Rh7Sn (Fm-3m)

Rh7Sn was modelled from Pt7Sn (Fm-3m; itself a constructed crystal) by replacing Pt by Rh.

Structure relaxed by r2SCAN in our DFT code. Relaxed separately: the hybrid HSE06 (our DFT code), PBEsol (our DFT code) and the machine-learned potential PET-MAD-S 1.6.

Computing times, on virtual CPUs of a shared AMD EPYC server
Method | k-points | One run
r2SCAN (our DFT code) | 9×9×9 | 28 s on 1 CPU
PBEsol (our DFT code) | 9×9×9 | 27 s on 1 CPU
r2SCAN-L (VASP) | 9×9×9 | not given
LAK (VASP) | 9×9×9 | not given
HSE06 (our DFT code) | 7×7×7 | 36 s on 8 CPUs
HSE12s (our DFT code) | 7×7×7 | 31 s on 8 CPUs
PET-MAD-S 1.6 | n/a | under 1 s on 1 CPU
One run is the wall time to compute the 8-atom cell from scratch, at fixed geometry with those k-points, plus any analysis of its bands, orbitals and charges, which differs between methods.

The resistivity is only the part that phonons cause in a perfect, ordered crystal, by the Boltzmann equation with harmonic phonons and no thermal expansion. In tests, half of 74 compounds measured 1.1 to 2 times r2SCAN's value, or 1.2 to 2.1 times PBEsol's, in part from their defects. A quarter measured more, carbides often several times as much, and a few about a third less than was computed. HSE06 tends to make a metal's bands too wide and its moments too large, so a GGA is often nearer to measurement. The density of states is a broadened average over interpolated bands, and can be 20% or more from the value at the Fermi level itself.

The crystal is cubic, Fm-3m (No. 225), with a = 7.717 Å. Its sites are Sn 4b (0, 0, 1/2); Rh 4a (0, 0, 0), 24d (0, 1/4, 1/4).

At 0 K, r2SCAN finds no imaginary vibration in a supercell of 64 atoms.

Property | r2SCAN | HSE06 | PBEsol | PET-MAD-S 1.6
Formation energy (eV/atom) | −0.137 | −0.196 | −0.135 | −0.117
Volume per atom (Å³) | 14.36 | 14.16 | 14.14 | 14.31
Resistivity from phonons at 300 K (mean over directions), in μΩ cm | 9.8 | n/a | 9.0 | n/a
Bulk modulus (GPa) | n/a | 261 | 264 | 228
Density of states at E_F (states/eV per atom) | 0.93 | 0.91 | 0.96 | n/a
Shear modulus (GPa) | n/a | n/a | 136 | 114
Debye temperature from elasticity (K) | n/a | n/a | 456 | 418
Highest phonon at Γ (cm⁻¹) | n/a | 259 | 258 | 246

It has no band gap in r2SCAN, and the states at the Fermi level are mainly Rh d. It has none in HSE06 or HSE12s either. With 11×11×11 k-points in place of 9×9×9, r2SCAN gives a density of states at E_F of 1.02 states/eV per atom.